Relaxed point defects in ScInTe3 (Cmc21)

Each is one defect in a periodic cell, named by the atoms that it adds and removes. Nearby atoms may have rearranged, and its site needn't be the most stable one. Unless it was free, the lattice is the bulk crystal's, which may come from another functional.

Mn in place of one In atom (In9MnSc10Te30, charge -2, atomic moments summing to 3.8 μB), loosely relaxed in r2SCAN+rVV10:
50
Lattice="8.5618 0 -7.0651 6.4213 10.9147 0 6.4213 -10.9147 7.0651" pbc="T T T"
In 12.807 8.31 -6.49
Te 10.713 2.226 -5.73
Te 8.562 -1.277 -5.275
Te 12.849 5.846 -5.073
Sc 10.67 7.264 -3.577
Sc 12.903 -3.622 -3.461
Sc 14.982 7.259 -3.516
In 6.416 2.64 -3.003
In 10.7 2.644 -3.005
In 14.975 2.636 -3.001
Te 6.412 -2.27 -2.139
Te 10.7 -2.267 -2.122
Te 8.574 8.661 -2.13
Te 14.993 -2.401 -1.965
Te 4.295 1.279 -1.764
Te 8.561 1.307 -1.772
Te 12.842 1.299 -1.765
Te 17.091 1.266 -1.751
Te 12.832 -5.879 -1.541
Te 6.424 5.084 -1.545
Te 10.713 5.085 -1.541
Te 14.985 5.077 -1.529
Sc 10.702 -7.272 0.001
Sc 14.983 -7.259 0.016
Sc 4.29 3.648 -0.021
Sc 8.572 3.673 -0.015
Sc 12.839 3.659 -0.003
In 6.448 -2.59 0.586
In 10.746 -2.602 0.607
In 8.581 8.301 0.59
Mn 14.995 -2.709 0.702
Te 12.833 -8.698 1.339
Te 6.437 2.249 1.334
Te 10.704 2.242 1.34
Te 14.974 2.243 1.348
Te 12.93 -1.306 1.744
Te 4.302 -1.256 1.808
Te 17.066 -1.314 1.76
Te 8.588 -1.247 1.805
Te 10.673 -5.063 2.009
Te 14.983 -5.092 2.019
Te 6.42 -5.047 2.006
Te 8.58 5.858 2.015
Sc 12.877 -3.643 3.481
Sc 8.524 -3.612 3.592
In 8.558 -8.312 4.078
In 10.674 2.585 4.076
Te 10.735 -2.262 4.918
Te 12.834 1.285 5.319
Te 8.57 -5.869 5.522

Mn in place of one In atom (In9MnSc10Te30, charge -1, atomic moments summing to 4.5 μB), loosely relaxed in r2SCAN+rVV10:
50
Lattice="8.5618 0 -7.0651 6.4213 10.9147 0 6.4213 -10.9147 7.0651" pbc="T T T"
In 12.805 8.328 -6.499
Te 10.717 2.246 -5.688
Te 8.56 -1.263 -5.286
Te 12.849 5.853 -5.088
Sc 10.67 7.278 -3.595
Sc 12.905 -3.609 -3.486
Sc 14.982 7.276 -3.538
In 6.416 2.614 -2.974
In 10.695 2.618 -2.972
In 14.974 2.611 -2.966
Te 6.413 -2.277 -2.152
Te 10.702 -2.275 -2.137
Te 8.572 8.654 -2.14
Te 14.996 -2.409 -1.98
Te 4.29 1.255 -1.751
Te 12.836 1.267 -1.752
Te 17.096 1.239 -1.743
Te 8.559 1.274 -1.75
Te 12.834 -5.884 -1.555
Te 6.425 5.069 -1.564
Te 10.713 5.07 -1.557
Te 14.985 5.064 -1.55
Sc 10.705 -7.262 0.005
Sc 14.982 -7.248 0.027
Sc 4.29 3.659 -0.018
Sc 8.571 3.68 -0.008
Sc 12.841 3.665 0.001
In 6.448 -2.576 0.575
In 10.749 -2.586 0.594
In 8.578 8.314 0.58
Mn 14.993 -2.704 0.684
Te 12.832 -8.688 1.375
Te 6.433 2.265 1.378
Te 10.705 2.259 1.379
Te 14.978 2.257 1.384
Te 12.933 -1.297 1.734
Te 17.059 -1.304 1.748
Te 4.301 -1.247 1.798
Te 8.589 -1.239 1.795
Te 10.675 -5.058 1.99
Te 14.983 -5.088 2.004
Te 6.423 -5.044 1.988
Te 8.58 5.863 1.998
Sc 12.876 -3.631 3.465
Sc 8.528 -3.6 3.57
In 8.557 -8.325 4.105
In 10.676 2.575 4.107
Te 10.737 -2.268 4.907
Te 12.835 1.263 5.329
Te 8.566 -5.876 5.508

Mn in place of one In atom (In9MnSc10Te30, charge +1, atomic moments summing to 3.2 μB), relaxed in r2SCAN+rVV10:
50
Lattice="8.5618 0 -7.0651 6.4213 10.9147 0 6.4213 -10.9147 7.0651" pbc="T T T"
In 12.803 8.361 -6.496
Te 10.707 2.313 -5.683
Te 8.538 -1.225 -5.25
Te 12.83 5.885 -5.11
Sc 10.694 7.262 -3.528
Sc 14.971 7.279 -3.53
In 6.41 2.567 -2.958
In 14.975 2.606 -2.968
In 10.7 2.566 -2.947
Te 6.406 -2.262 -2.137
Te 10.705 -2.258 -2.139
Te 8.571 8.634 -2.11
Te 14.978 -2.475 -1.963
Te 4.275 1.227 -1.725
Te 8.557 1.24 -1.732
Te 12.859 1.234 -1.745
Te 17.093 1.227 -1.742
Te 12.844 -5.893 -1.587
Te 6.457 5.044 -1.576
Te 10.705 5.046 -1.564
Te 14.981 5.064 -1.56
Sc 10.694 -7.264 -0.028
Sc 14.98 -7.277 -0.038
Sc 8.583 3.645 0.002
Sc 4.303 3.658 -0.025
Sc 12.851 3.653 -0.017
In 6.431 -2.558 0.592
In 10.753 -2.569 0.59
In 8.562 8.36 0.617
Mn 15.013 -2.619 0.663
Te 12.839 -8.625 1.376
Te 10.732 2.24 1.372
Te 6.428 2.264 1.375
Te 14.99 2.265 1.378
Te 12.97 -1.282 1.754
Te 17.029 -1.276 1.798
Te 4.297 -1.223 1.839
Te 8.589 -1.24 1.831
Te 15.001 -4.98 1.893
Te 6.416 -5.044 1.972
Te 10.715 -5.046 1.979
Te 8.551 5.873 1.985
Sc 8.561 -3.662 3.517
Sc 12.867 -3.655 3.545
Sc 4.275 -3.64 3.527
In 8.566 -8.339 4.101
In 10.677 2.548 4.096
Te 10.718 -2.247 4.891
Te 12.841 1.229 5.316
Te 8.564 -5.875 5.492

Mn in place of one In atom (In9MnSc10Te30, charge +1, atomic moments summing to 3.2 μB), loosely relaxed in HSE06:
50
Lattice="8.5618 0 -7.0651 6.4213 10.9147 0 6.4213 -10.9147 7.0651" pbc="T T T"
In 12.813 8.357 -6.499
Te 10.708 2.335 -5.687
Te 8.55 -1.259 -5.244
Te 12.83 5.897 -5.106
Sc 10.698 7.244 -3.519
Sc 14.974 7.26 -3.53
In 6.41 2.576 -2.962
In 10.694 2.577 -2.955
In 14.974 2.608 -2.98
Te 6.415 -2.281 -2.145
Te 10.705 -2.283 -2.143
Te 8.568 8.617 -2.12
Te 14.982 -2.503 -2.014
Te 4.264 1.279 -1.726
Te 8.555 1.273 -1.728
Te 12.855 1.278 -1.739
Te 17.098 1.272 -1.736
Te 12.842 -5.892 -1.581
Te 6.448 5.036 -1.569
Te 10.709 5.033 -1.557
Te 14.979 5.051 -1.559
Sc 14.975 -7.256 -0.024
Sc 10.694 -7.248 -0.019
Sc 4.305 3.677 -0.012
Sc 8.579 3.66 0
Sc 12.85 3.669 -0.008
In 6.432 -2.569 0.578
In 10.749 -2.575 0.584
Mn 15.024 -2.623 0.644
In 8.565 8.348 0.604
Te 12.837 -8.611 1.377
Te 6.434 2.279 1.37
Te 10.724 2.263 1.367
Te 14.99 2.279 1.374
Te 4.302 -1.256 1.833
Te 8.581 -1.277 1.833
Te 12.946 -1.313 1.788
Te 17.06 -1.299 1.827
Te 15.002 -4.992 1.922
Te 6.419 -5.034 1.976
Te 10.726 -5.042 1.975
Te 8.542 5.874 1.979
Sc 4.265 -3.662 3.517
Sc 8.575 -3.685 3.513
Sc 12.866 -3.676 3.551
In 8.55 -8.33 4.09
In 10.679 2.56 4.088
Te 10.719 -2.263 4.892
Te 12.832 1.267 5.325
Te 8.563 -5.882 5.5

Mn in place of one In atom (In9MnSc10Te30, atomic moments summing to 3.9 μB), loosely relaxed in HSE06:
50
Lattice="8.5618 0 -7.0651 6.4213 10.9147 0 6.4213 -10.9147 7.0651" pbc="T T T"
In 12.822 8.337 -6.488
Te 10.715 2.321 -5.687
Te 8.571 -1.28 -5.261
Te 12.846 5.873 -5.084
Sc 10.695 7.266 -3.567
Sc 14.974 7.264 -3.531
In 6.408 2.603 -2.971
In 10.693 2.603 -2.964
In 14.972 2.614 -2.978
Te 6.417 -2.29 -2.139
Te 10.702 -2.306 -2.13
Te 8.584 8.621 -2.131
Te 15.004 -2.576 -2.001
Te 4.274 1.294 -1.732
Te 8.553 1.298 -1.738
Te 12.846 1.296 -1.738
Te 17.095 1.272 -1.737
Te 12.838 -5.902 -1.573
Te 6.433 5.054 -1.57
Te 10.703 5.052 -1.562
Te 14.981 5.05 -1.554
Sc 10.687 -7.249 -0.007
Sc 14.974 -7.241 0.002
Sc 4.301 3.691 -0.015
Sc 8.57 3.683 -0.009
Sc 12.839 3.683 -0.004
In 6.44 -2.577 0.579
In 10.744 -2.58 0.598
In 8.581 8.33 0.588
Mn 15.003 -2.635 0.665
Te 12.834 -8.616 1.375
Te 6.432 2.288 1.371
Te 10.71 2.276 1.364
Te 14.972 2.277 1.373
Te 4.304 -1.27 1.831
Te 8.583 -1.273 1.82
Te 12.912 -1.311 1.774
Te 17.095 -1.311 1.791
Te 10.705 -5.054 1.981
Te 6.418 -5.036 1.985
Te 14.986 -5.025 1.967
Te 8.551 5.871 1.987
Sc 4.274 -3.662 3.531
Sc 8.59 -3.661 3.513
Sc 12.872 -3.646 3.499
In 8.551 -8.321 4.089
In 10.677 2.561 4.085
Te 10.732 -2.308 4.918
Te 12.835 1.288 5.327
Te 8.549 -5.877 5.503

Mn in place of one In atom (In9MnSc10Te30, charge -1, atomic moments summing to 4.5 μB), relaxed in HSE06:
50
Lattice="8.5618 0 -7.0651 6.4213 10.9147 0 6.4213 -10.9147 7.0651" pbc="T T T"
In 12.81 8.322 -6.5
Te 10.716 2.261 -5.693
Te 8.567 -1.302 -5.279
Te 12.849 5.862 -5.083
Sc 10.681 7.26 -3.577
Sc 12.904 -3.627 -3.493
Sc 14.984 7.254 -3.533
In 6.406 2.622 -2.985
In 10.696 2.625 -2.98
In 14.968 2.612 -2.978
Te 6.422 -2.298 -2.148
Te 10.706 -2.306 -2.14
Te 8.573 8.637 -2.15
Te 14.996 -2.408 -2.035
Te 4.281 1.296 -1.741
Te 8.554 1.321 -1.749
Te 12.835 1.304 -1.74
Te 17.095 1.287 -1.736
Te 12.836 -5.888 -1.553
Te 6.418 5.056 -1.561
Te 10.711 5.057 -1.552
Te 14.987 5.047 -1.55
Sc 10.704 -7.243 0.015
Sc 14.984 -7.227 0.034
Sc 4.286 3.677 -0.008
Sc 8.567 3.698 0
Sc 12.84 3.68 0.007
Mn 14.995 -2.705 0.649
In 6.447 -2.586 0.571
In 10.755 -2.593 0.586
In 8.577 8.307 0.565
Te 12.837 -8.664 1.369
Te 6.433 2.281 1.371
Te 10.701 2.279 1.375
Te 14.975 2.267 1.376
Te 4.292 -1.285 1.788
Te 8.596 -1.282 1.787
Te 12.915 -1.326 1.763
Te 17.082 -1.336 1.775
Te 14.987 -5.092 2.031
Te 6.424 -5.04 1.987
Te 10.674 -5.048 1.995
Te 8.582 5.875 2.002
Sc 12.87 -3.651 3.478
Sc 8.532 -3.62 3.567
In 8.551 -8.316 4.094
In 10.679 2.585 4.098
Te 10.733 -2.295 4.913
Te 12.835 1.303 5.337
Te 8.563 -5.881 5.511

Mn in place of one In atom (In9MnSc10Te30, charge +4, atomic moments summing to 2.6 μB), loosely relaxed in HSE06:
50
Lattice="8.5618 0 -7.0651 6.4213 10.9147 0 6.4213 -10.9147 7.0651" pbc="T T T"
In 12.833 8.357 -6.517
Te 10.714 2.388 -5.675
Te 8.522 -1.233 -5.218
Te 12.85 5.886 -5.122
Sc 10.685 7.211 -3.539
Sc 14.969 7.243 -3.545
In 6.406 2.523 -2.96
In 10.674 2.526 -2.927
In 14.962 2.557 -2.923
Te 6.4 -2.292 -2.162
Te 10.677 -2.283 -2.14
Te 8.585 8.609 -2.136
Te 15.003 -2.544 -2.039
Te 4.261 1.236 -1.705
Te 8.533 1.218 -1.688
Te 12.825 1.224 -1.697
Te 17.101 1.221 -1.707
Te 12.841 -5.883 -1.606
Te 6.45 5.01 -1.584
Te 10.725 5.023 -1.558
Te 14.985 5.049 -1.564
Sc 4.282 3.685 -0.053
Sc 10.706 -7.258 -0.033
Sc 14.971 -7.246 -0.041
Sc 8.586 3.675 -0.018
Sc 12.869 3.665 -0.005
In 10.744 -2.556 0.596
Mn 15.01 -2.62 0.64
In 6.436 -2.496 0.589
In 8.568 8.429 0.607
Te 12.855 -8.607 1.369
Te 10.721 2.317 1.381
Te 15.012 2.285 1.374
Te 6.429 2.389 1.398
Te 12.934 -1.298 1.839
Te 17.079 -1.3 1.837
Te 6.403 -4.987 1.941
Te 10.734 -5.046 1.941
Te 14.995 -5.005 1.923
Te 4.3 -1.201 1.872
Te 8.593 -1.228 1.856
Te 8.538 5.918 1.942
Sc 4.245 -3.671 3.489
Sc 8.622 -3.691 3.466
Sc 12.873 -3.699 3.529
In 8.541 -8.361 4.103
In 10.681 2.532 4.116
Te 10.746 -2.268 4.869
Te 12.834 1.233 5.364
Te 8.548 -5.877 5.469

Mn in place of one In atom (In9MnSc10Te30, charge +2, atomic moments summing to 2.6 μB), relaxed in HSE06:
50
Lattice="8.5618 0 -7.0651 6.4213 10.9147 0 6.4213 -10.9147 7.0651" pbc="T T T"
In 12.813 8.332 -6.512
Te 10.72 2.304 -5.685
Te 8.531 -1.267 -5.239
Te 12.846 5.878 -5.113
Sc 10.697 7.239 -3.523
Sc 14.975 7.254 -3.531
In 6.4 2.566 -2.961
In 10.687 2.574 -2.951
In 14.968 2.603 -2.963
Te 6.408 -2.245 -2.158
Te 10.691 -2.249 -2.148
Te 8.588 8.643 -2.129
Te 15.011 -2.475 -2.045
Te 4.262 1.261 -1.717
Te 8.54 1.265 -1.718
Te 12.841 1.268 -1.719
Te 17.092 1.258 -1.727
Te 12.856 -5.891 -1.58
Te 6.45 5.032 -1.575
Te 10.707 5.038 -1.558
Te 14.986 5.058 -1.558
Sc 10.701 -7.251 -0.02
Sc 14.989 -7.264 -0.011
Sc 4.3 3.664 -0.022
Sc 8.572 3.659 -0.004
Sc 12.852 3.668 -0.009
In 10.747 -2.578 0.581
Mn 14.992 -2.63 0.639
In 6.419 -2.546 0.576
In 8.562 8.358 0.599
Te 12.843 -8.616 1.373
Te 6.428 2.273 1.375
Te 10.715 2.273 1.37
Te 14.991 2.285 1.374
Te 8.58 -1.273 1.84
Te 12.925 -1.299 1.808
Te 17.066 -1.309 1.822
Te 14.991 -5.01 1.924
Te 4.287 -1.246 1.856
Te 6.428 -5.019 1.956
Te 10.739 -5.043 1.968
Te 8.56 5.886 1.973
Sc 4.274 -3.672 3.529
Sc 8.593 -3.695 3.505
Sc 12.88 -3.668 3.55
In 8.555 -8.328 4.098
In 10.677 2.56 4.097
Te 10.733 -2.261 4.885
Te 12.833 1.267 5.325
Te 8.551 -5.874 5.502

Mn in place of one In atom (In9MnSc10Te30, charge -2, atomic moments summing to 3.9 μB), loosely relaxed in HSE06:
50
Lattice="8.5618 0 -7.0651 6.4213 10.9147 0 6.4213 -10.9147 7.0651" pbc="T T T"
In 12.813 8.301 -6.495
Te 10.715 2.253 -5.739
Te 8.564 -1.315 -5.269
Te 12.849 5.854 -5.068
Sc 10.674 7.245 -3.564
Sc 12.899 -3.644 -3.464
Sc 14.983 7.241 -3.51
In 6.415 2.648 -3.011
In 14.974 2.641 -3.008
In 10.698 2.653 -3.014
Te 6.417 -2.288 -2.141
Te 10.702 -2.294 -2.124
Te 8.573 8.642 -2.136
Te 14.995 -2.422 -2.003
Te 4.292 1.321 -1.757
Te 8.561 1.35 -1.763
Te 12.838 1.342 -1.755
Te 17.093 1.309 -1.744
Te 12.833 -5.884 -1.539
Te 6.422 5.075 -1.541
Te 10.712 5.077 -1.535
Te 14.984 5.068 -1.527
Sc 10.702 -7.255 0.003
Sc 14.983 -7.241 0.018
Sc 4.29 3.667 -0.019
Sc 8.57 3.691 -0.013
Sc 12.837 3.677 0
In 6.447 -2.597 0.578
In 10.746 -2.613 0.6
In 8.579 8.292 0.578
Mn 14.996 -2.722 0.688
Te 12.835 -8.671 1.332
Te 6.437 2.274 1.327
Te 10.7 2.266 1.331
Te 14.973 2.264 1.336
Te 4.298 -1.296 1.808
Te 8.588 -1.287 1.806
Te 12.912 -1.34 1.767
Te 17.086 -1.349 1.781
Te 10.677 -5.057 2.011
Te 14.984 -5.105 2.047
Te 6.423 -5.038 2.006
Te 8.577 5.867 2.014
Sc 12.875 -3.665 3.493
Sc 8.533 -3.633 3.592
In 8.554 -8.305 4.066
In 10.675 2.595 4.068
Te 10.736 -2.282 4.919
Te 12.833 1.324 5.328
Te 8.568 -5.876 5.522
